Relaxed structures: HfCrAl6

One point defect at a time was put into HfCrAl6: Cr vacancy; Cr-on-Hf antisite. The perfect cell has 32 atoms. Its lattice was held, and the atoms relaxed.

HfCrAl6 (P4/mmm), spin-polarized, relaxed in r2SCAN+rVV10:
{"group": "P4/mmm", "cell": {"a": 3.875, "c": 8.402}, "sites": [["Al", "1b", 0, 0, 0.5], ["Al", "1c", 0.5, 0.5, 0], ["Al", "4i", 0, 0.5, 0.2615], ["Cr", "1d", 0.5, 0.5, 0.5], ["Hf", "1a", 0, 0, 0]]}

A neutral Cr vacancy in HfCrAl6 (P4/mmm), 32-atom cell, spin-polarized, relaxed in r2SCAN:
{"group": "I4/mmm", "cell": {"a": 7.764, "c": 16.833}, "sites": [["Al", "4d", 0, 0.5, 0.25], ["Al", "4e", 0, 0, 0.255], ["Al", "8h", 0.2477, 0.2477, 0], ["Al", "16n", 0, 0.2477, 0.1195], ["Al", "16n", 0, 0.257, 0.3809], ["Cr", "2a", 0, 0, 0], ["Cr", "4c", 0, 0.5, 0], ["Hf", "8f", 0.25, 0.25, 0.25]]}

A neutral Cr vacancy in HfCrAl6 (P4/mmm), 32-atom cell, spin-polarized, relaxed in PBEsol:
{"group": "I4/mmm", "cell": {"a": 7.687, "c": 16.807}, "sites": [["Al", "4d", 0, 0.5, 0.25], ["Al", "4e", 0, 0, 0.2568], ["Al", "8h", 0.2471, 0.2471, 0], ["Al", "16n", 0, 0.2473, 0.1184], ["Al", "16n", 0, 0.2577, 0.3816], ["Cr", "2a", 0, 0, 0], ["Cr", "4c", 0, 0.5, 0], ["Hf", "8f", 0.25, 0.25, 0.25]]}

A neutral Cr vacancy in HfCrAl6 (P4/mmm), 32-atom cell, spin-polarized, relaxed in r2SCAN+rVV10:
{"group": "I4/mmm", "cell": {"a": 7.75, "c": 16.804}, "sites": [["Al", "4d", 0, 0.5, 0.25], ["Al", "4e", 0, 0, 0.2548], ["Al", "8h", 0.2479, 0.2479, 0], ["Al", "16n", 0, 0.2478, 0.1194], ["Al", "16n", 0, 0.2568, 0.3809], ["Cr", "2a", 0, 0, 0], ["Cr", "4c", 0, 0.5, 0], ["Hf", "8f", 0.25, 0.25, 0.25]]}

A neutral Cr-on-Hf antisite in HfCrAl6 (P4/mmm), 32-atom cell, spin-polarized, relaxed in r2SCAN:
{"group": "I4/mmm", "cell": {"a": 7.764, "c": 16.833}, "sites": [["Al", "4d", 0, 0.5, 0.25], ["Al", "4e", 0, 0, 0.2515], ["Al", "8h", 0.2428, 0.2428, 0], ["Al", "16n", 0, 0.249, 0.13], ["Al", "16n", 0, 0.2507, 0.3699], ["Cr", "2a", 0, 0, 0], ["Cr", "8f", 0.25, 0.25, 0.25], ["Hf", "2b", 0, 0, 0.5], ["Hf", "4c", 0, 0.5, 0]]}

A neutral Cr-on-Hf antisite in HfCrAl6 (P4/mmm), 32-atom cell, spin-polarized, relaxed in PBEsol (doubtful):
{"group": "I4/mmm", "cell": {"a": 7.687, "c": 16.807}, "sites": [["Al", "4d", 0, 0.5, 0.25], ["Al", "4e", 0, 0, 0.251], ["Al", "8h", 0.2406, 0.2406, 0], ["Al", "16n", 0, 0.2475, 0.1305], ["Al", "16n", 0, 0.2512, 0.3688], ["Cr", "2a", 0, 0, 0], ["Cr", "8f", 0.25, 0.25, 0.25], ["Hf", "2b", 0, 0, 0.5], ["Hf", "4c", 0, 0.5, 0]]}

A neutral Cr-on-Hf antisite in HfCrAl6 (P4/mmm), 32-atom cell, spin-polarized, relaxed in r2SCAN+rVV10:
{"group": "I4/mmm", "cell": {"a": 7.75, "c": 16.804}, "sites": [["Al", "4d", 0, 0.5, 0.25], ["Al", "4e", 0, 0, 0.2514], ["Al", "8h", 0.2428, 0.2428, 0], ["Al", "16n", 0, 0.2489, 0.13], ["Al", "16n", 0, 0.2507, 0.3698], ["Cr", "2a", 0, 0, 0], ["Cr", "8f", 0.25, 0.25, 0.25], ["Hf", "2b", 0, 0, 0.5], ["Hf", "4c", 0, 0.5, 0]]}
